Relaxed crystal structures

Na2BaTa2O7 (I4/mmm), relaxed in r2SCAN:
{"group": "I4/mmm", "cell": {"a": 3.986, "c": 20.611}, "sites": [["Na", "4e", 0, 0, 0.1957], ["Ba", "2a", 0, 0, 0], ["Ta", "4e", 0, 0, 0.3935], ["O", "2b", 0, 0, 0.5], ["O", "4e", 0, 0, 0.3047], ["O", "8g", 0, 0.5, 0.0984]]}

BaCa2Ti2O7 (I4/mmm), relaxed in r2SCAN:
{"group": "I4/mmm", "cell": {"a": 3.914, "c": 19.777}, "sites": [["Ba", "2a", 0, 0, 0], ["Ca", "4e", 0, 0, 0.1855], ["Ti", "4e", 0, 0, 0.3945], ["O", "2b", 0, 0, 0.5], ["O", "4e", 0, 0, 0.2989], ["O", "8g", 0, 0.5, 0.1052]]}

SrCa2Ti2O7 (I4/mmm), relaxed in r2SCAN:
{"group": "I4/mmm", "cell": {"a": 3.869, "c": 19.597}, "sites": [["Sr", "2a", 0, 0, 0], ["Ca", "4e", 0, 0, 0.1854], ["Ti", "4e", 0, 0, 0.3975], ["O", "2b", 0, 0, 0.5], ["O", "4e", 0, 0, 0.2998], ["O", "8g", 0, 0.5, 0.1013]]}
